Relaxed structures from a DFT study of CHOH adsorbed on Ru/Si-terminated CsCl-type RuSi(110)

They can include metastable forms and reference structures, such as a clean host or a free molecule. Learned potentials proposed many of the starting structures, and made any amorphous part.

A slab (CH2ORu32Si32), relaxed in rev-vdW-DF2 with the first 32 atoms held:
68
Lattice="10.1525 0 0 -3.3842 9.5719 0 0 0 22.5" pbc="T T F"
Ru 0.846 1.196 6
Si 3.384 1.196 6
Ru 5.922 1.196 6
Si 8.46 1.196 6
Si 0 3.59 6
Ru 2.538 3.59 6
Si 5.076 3.59 6
Ru 7.614 3.59 6
Ru -0.846 5.982 6
Si 1.692 5.982 6
Ru 4.23 5.982 6
Si 6.768 5.982 6
Si -1.692 8.375 6
Ru 0.846 8.375 6
Si 3.384 8.375 6
Ru 5.922 8.375 6
Si 0 0 8.072
Ru 2.538 0 8.072
Si 5.076 0 8.072
Ru 7.614 0 8.072
Ru -0.846 2.393 8.072
Si 1.692 2.393 8.072
Ru 4.23 2.393 8.072
Si 6.768 2.393 8.072
Si -1.692 4.786 8.072
Ru 0.846 4.786 8.072
Si 3.384 4.786 8.072
Ru 5.922 4.786 8.072
Ru -2.538 7.179 8.072
Si 0 7.179 8.072
Ru 2.538 7.179 8.072
Si 5.076 7.179 8.072
Ru 0.845 1.198 10.081
Ru 5.928 1.199 10.094
Ru 2.538 3.596 10.094
Ru 7.568 3.621 10.127
Ru 4.276 5.949 10.128
Ru -0.842 5.974 10.096
Ru 0.847 8.375 10.08
Ru 5.913 8.377 10.096
Si 3.382 1.193 10.174
Si 8.461 1.195 10.183
Si 0.004 3.589 10.182
Si 5.061 3.567 10.197
Si 1.69 5.983 10.183
Si 6.781 6 10.202
Si -1.687 8.382 10.166
Si 3.382 8.38 10.182
Ru 7.609 0.005 12.137
Ru -0.844 2.392 12.113
Ru 4.21 2.366 12.127
Ru 0.852 4.782 12.137
Ru -2.519 7.207 12.124
Ru 2.537 7.181 12.113
Ru -0.849 9.568 12.113
Si 6.768 2.382 12.243
Si -1.671 4.794 12.233
Si 3.374 4.782 12.242
Si 5.077 7.203 12.232
Si 0.004 0.015 12.296
Si 1.676 2.376 12.29
Ru 5.923 4.787 12.311
Si 0.013 7.188 12.296
Si 1.682 9.551 12.29
C 5.929 4.805 14.273
H 6.985 6.35 14.551
H 5.413 4.054 14.893
O 6.513 5.663 15.09

A slab (CH2ORu32Si32), relaxed in rev-vdW-DF2 with the first 32 atoms held:
68
Lattice="10.1525 0 0 -3.3842 9.5719 0 0 0 22.5" pbc="T T F"
Ru 0.846 1.196 6
Si 3.384 1.196 6
Ru 5.922 1.196 6
Si 8.46 1.196 6
Si 0 3.59 6
Ru 2.538 3.59 6
Si 5.076 3.59 6
Ru 7.614 3.59 6
Ru -0.846 5.982 6
Si 1.692 5.982 6
Ru 4.23 5.982 6
Si 6.768 5.982 6
Si -1.692 8.375 6
Ru 0.846 8.375 6
Si 3.384 8.375 6
Ru 5.922 8.375 6
Si 0 0 8.072
Ru 2.538 0 8.072
Si 5.076 0 8.072
Ru 7.614 0 8.072
Ru -0.846 2.393 8.072
Si 1.692 2.393 8.072
Ru 4.23 2.393 8.072
Si 6.768 2.393 8.072
Si -1.692 4.786 8.072
Ru 0.846 4.786 8.072
Si 3.384 4.786 8.072
Ru 5.922 4.786 8.072
Ru -2.538 7.179 8.072
Si 0 7.179 8.072
Ru 2.538 7.179 8.072
Si 5.076 7.179 8.072
Ru 5.934 1.204 10.092
Ru 2.549 3.573 10.134
Ru 7.607 3.604 10.085
Ru -0.869 5.999 10.08
Ru 4.231 5.985 10.088
Ru 0.849 8.378 10.072
Ru 5.929 8.391 10.085
Ru 0.884 1.204 10.156
Si 3.396 1.177 10.215
Si 8.458 1.198 10.171
Si -0.026 3.604 10.173
Si 5.084 3.59 10.165
Si 1.692 5.992 10.156
Si 6.758 5.98 10.175
Si -1.69 8.365 10.199
Si 3.388 8.372 10.184
Ru 9.248 2.391 12.119
Ru 5.887 4.766 12.123
Ru 0.813 4.86 12.098
Ru 2.533 7.156 12.121
Ru 7.556 7.165 12.128
Ru 4.251 9.57 12.129
Ru 4.24 2.303 12.192
Si 3.372 4.762 12.241
Si 8.449 4.786 12.247
Si 5.043 7.166 12.25
Ru -0.721 9.456 12.167
Si 1.776 9.532 12.225
Si -3.36 9.57 12.21
Si 6.707 2.365 12.32
Si 1.514 2.571 12.336
Si -0.031 7.163 12.296
C 2.727 2.157 13.724
O 2.579 0.786 14.22
H 1.694 0.689 14.631
H 2.854 2.849 14.569

A slab (CH2ORu32Si32), relaxed in rev-vdW-DF2 with the first 32 atoms held:
68
Lattice="10.1525 0 0 -3.3842 9.5719 0 0 0 22.5" pbc="T T F"
Ru 0.846 1.196 6
Si 3.384 1.196 6
Ru 5.922 1.196 6
Si 8.46 1.196 6
Si 0 3.59 6
Ru 2.538 3.59 6
Si 5.076 3.59 6
Ru 7.614 3.59 6
Ru -0.846 5.982 6
Si 1.692 5.982 6
Ru 4.23 5.982 6
Si 6.768 5.982 6
Si -1.692 8.375 6
Ru 0.846 8.375 6
Si 3.384 8.375 6
Ru 5.922 8.375 6
Si 0 0 8.072
Ru 2.538 0 8.072
Si 5.076 0 8.072
Ru 7.614 0 8.072
Ru -0.846 2.393 8.072
Si 1.692 2.393 8.072
Ru 4.23 2.393 8.072
Si 6.768 2.393 8.072
Si -1.692 4.786 8.072
Ru 0.846 4.786 8.072
Si 3.384 4.786 8.072
Ru 5.922 4.786 8.072
Ru -2.538 7.179 8.072
Si 0 7.179 8.072
Ru 2.538 7.179 8.072
Si 5.076 7.179 8.072
Ru 0.904 1.156 10.137
Ru 5.924 1.19 10.095
Ru 2.53 3.589 10.094
Ru 7.62 3.586 10.087
Ru -0.839 5.984 10.095
Ru 4.226 5.986 10.085
Ru 0.786 8.418 10.137
Ru 5.921 8.383 10.094
Si 3.41 1.226 10.166
Si 8.457 1.198 10.186
Si -0.003 3.593 10.186
Si 5.08 3.594 10.175
Si 1.691 5.982 10.185
Si 6.766 5.979 10.176
Si -1.711 8.342 10.166
Si 3.384 8.377 10.185
Ru 7.611 0.001 12.136
Ru -0.835 2.386 12.123
Ru 4.236 2.4 12.119
Ru 0.845 4.79 12.136
Ru 5.923 4.786 12.112
Ru 2.532 7.183 12.117
Ru 7.611 7.173 12.12
Si 1.694 2.423 12.223
Si 6.741 9.561 12.225
Si 5.084 0.002 12.252
Si 6.785 2.402 12.288
Si 3.39 4.803 12.285
Si 8.458 4.768 12.288
Si 0.001 7.171 12.252
Si 5.063 7.169 12.285
Ru 2.528 0.009 12.377
C 2.451 0.069 14.326
H 0.923 1.166 14.617
H -0.198 9.116 14.96
O 1.609 0.676 15.14

A slab (CH2ORu32Si32), relaxed in rev-vdW-DF2 with the first 32 atoms held:
68
Lattice="10.1525 0 0 -3.3842 9.5719 0 0 0 22.5" pbc="T T F"
Ru 0.846 1.196 6
Si 3.384 1.196 6
Ru 5.922 1.196 6
Si 8.46 1.196 6
Si 0 3.59 6
Ru 2.538 3.59 6
Si 5.076 3.59 6
Ru 7.614 3.59 6
Ru -0.846 5.982 6
Si 1.692 5.982 6
Ru 4.23 5.982 6
Si 6.768 5.982 6
Si -1.692 8.375 6
Ru 0.846 8.375 6
Si 3.384 8.375 6
Ru 5.922 8.375 6
Si 0 0 8.072
Ru 2.538 0 8.072
Si 5.076 0 8.072
Ru 7.614 0 8.072
Ru -0.846 2.393 8.072
Si 1.692 2.393 8.072
Ru 4.23 2.393 8.072
Si 6.768 2.393 8.072
Si -1.692 4.786 8.072
Ru 0.846 4.786 8.072
Si 3.384 4.786 8.072
Ru 5.922 4.786 8.072
Ru -2.538 7.179 8.072
Si 0 7.179 8.072
Ru 2.538 7.179 8.072
Si 5.076 7.179 8.072
Ru 0.85 1.199 10.075
Ru 5.929 1.213 10.085
Ru 2.549 3.594 10.091
Ru -0.836 5.967 10.134
Ru 4.223 5.997 10.083
Ru 0.848 8.378 10.086
Ru 5.901 8.393 10.081
Si 3.391 1.191 10.182
Si 8.462 1.188 10.199
Si 0.012 3.576 10.216
Si 5.074 3.59 10.172
Ru 7.65 3.599 10.157
Si 1.698 5.984 10.163
Si 6.742 5.997 10.171
Si -1.693 8.382 10.157
Si 3.375 8.374 10.175
Ru 4.251 2.387 12.13
Ru 5.859 4.786 12.118
Ru 2.507 7.162 12.123
Ru 7.583 7.246 12.1
Ru -0.848 9.545 12.12
Ru 4.173 9.558 12.128
Ru -0.725 2.286 12.164
Si 1.772 2.348 12.206
Si 6.791 2.389 12.218
Ru 0.871 4.707 12.19
Si -0.01 7.152 12.239
Si 5.065 7.182 12.248
Si 3.33 4.765 12.323
Si 8.279 4.948 12.339
Si 1.663 9.561 12.256
Si 6.742 9.557 12.297
C -0.661 4.559 13.723
O -0.874 3.214 14.236
H -0.532 5.268 14.555
H -0.108 2.968 14.794
